Relaxed surfaces of TiAlRuIr (F-43m)

Miller indices refer to the conventional cell with roughly a = 6.1 Å. A slab's termination, or an adsorbate's site, needn't be the most stable one. Unless it was free, the lattice is the bulk crystal's, which may come from another functional.

A (110) slab (7 Al, 7 Ir, 7 Ru and 7 Ti atoms), relaxed in r2SCAN:
28
Lattice="4.2855 0 0 0 6.0606 0 0 0 27.5564" pbc="T T F"
Al 0 6.039 7.247
Ru 2.143 1.459 7.447
Ti 0 3.037 7.358
Ir 2.143 4.59 7.467
Ti 2.143 0.009 9.468
Ir 0 1.523 9.497
Al 2.143 3.028 9.481
Ru 0 4.536 9.498
Al 0 0.002 11.637
Ru 2.143 1.52 11.644
Ti 0 3.035 11.626
Ir 2.143 4.548 11.644
Ti 2.143 0.004 13.778
Ir 0 1.518 13.778
Al 2.143 3.034 13.778
Ru 0 4.549 13.778
Al 0 0.002 15.919
Ru 2.143 1.52 15.912
Ti 0 3.035 15.93
Ir 2.143 4.548 15.913
Ti 2.143 0.009 18.088
Ir 0 1.523 18.059
Al 2.143 3.028 18.075
Ru 0 4.536 18.058
Ru 2.143 1.459 20.11
Ir 2.143 4.59 20.089
Ti 0 3.037 20.198
Al 0 6.039 20.309

A (111) slab (4 Al, 4 Ir, 4 Ru and 4 Ti atoms), relaxed in r2SCAN with the first 6 atoms held:
16
Lattice="4.2855 0 0 -2.1427 3.7113 0 0 0 27.8215" pbc="T T F"
Al 0 2.474 11.724
Ir 2.143 1.237 12.599
Ti 0 0 13.473
Ru 0 2.474 14.348
Al 2.143 1.237 15.223
Ir 0 0 16.098
Ru 2.143 1.237 7.58
Al 0 0 8.269
Ir 0 2.474 9.133
Ti 2.143 1.237 9.923
Ru 0 0 10.887
Ti 0 2.474 16.963
Ru 2.143 1.237 17.864
Al 0 0 18.828
Ir 0 2.474 19.529
Ti 2.143 1.237 20.328

A (331) slab (8 Al, 8 Ir, 8 Ru and 8 Ti atoms), relaxed in r2SCAN with the first 12 atoms held:
32
Lattice="4.2855 0 0 2.1427 9.3399 0 0 0 25.4755" pbc="T T F"
Ir 2.143 5.407 10.826
Ti 4.285 3.933 11.174
Ru 2.143 2.458 11.521
Al 4.285 0.983 11.869
Ir 4.285 8.848 12.216
Ti 2.143 7.374 12.564
Ru 4.285 5.899 12.912
Al 2.143 4.424 13.259
Ir 4.285 2.949 13.607
Ti 2.143 1.475 13.954
Ru 0 0 14.302
Al 4.285 7.865 14.65
Ru 2.143 1.334 7.552
Al 2.143 9.299 7.726
Ir 4.286 7.88 8.156
Ti 2.143 6.405 8.429
Ru 4.286 4.873 8.83
Al 2.143 3.418 9.058
Ir 4.286 1.989 9.463
Ti 2.143 0.521 9.746
Ru 2.143 8.311 10.158
Al 4.286 6.865 10.475
Ir 2.143 6.407 14.991
Ti 4.286 4.951 15.339
Ru 2.143 3.441 15.679
Al 4.285 1.914 16.121
Ir 2.143 0.517 16.358
Ti 2.143 8.38 16.757
Ru 4.285 6.84 17.017
Ir 4.286 4.004 17.6
Al 2.143 5.477 17.557
Ti 2.143 2.589 17.95

A (100) slab (10 Al, 10 Ir, 10 Ru and 10 Ti atoms), relaxed in r2SCAN:
40
Lattice="6.0606 0 0 0 6.0606 0 0 0 29.8514" pbc="T T F"
Ir 1.515 1.515 7.587
Ru 1.515 4.545 7.586
Ti 0.042 3.072 8.828
Ti 2.988 6.018 8.828
Al 3.064 3.032 8.861
Al 6.027 6.059 8.861
Ir 4.545 1.515 10.338
Ru 4.545 4.545 10.349
Ru 1.515 1.515 10.388
Ir 1.515 4.545 10.399
Al 3.054 0.004 11.895
Ti 6.059 0.004 11.887
Ti 3.031 3.026 11.887
Al 6.037 3.026 11.895
Ir 1.515 1.515 13.407
Ru 4.545 1.515 13.414
Ru 1.515 4.545 13.407
Ir 4.545 4.545 13.413
Al 0 0 14.926
Ti 3.026 0 14.926
Ti 0.005 3.03 14.926
Al 3.03 3.03 14.926
Ru 1.515 1.515 16.444
Ir 4.545 1.515 16.438
Ir 1.515 4.545 16.445
Ru 4.545 4.545 16.438
Ti 3.031 3.034 17.964
Al 6.037 3.034 17.957
Al 3.054 6.057 17.957
Ti 6.059 6.056 17.964
Ir 1.515 1.515 19.453
Ru 4.545 1.515 19.502
Ru 1.515 4.545 19.464
Ir 4.545 4.545 19.513
Ti 2.988 0.042 21.023
Al 6.027 0.002 20.99
Ti 0.042 2.988 21.023
Al 3.064 3.028 20.99
Ru 1.515 1.515 22.266
Ir 1.515 4.545 22.264
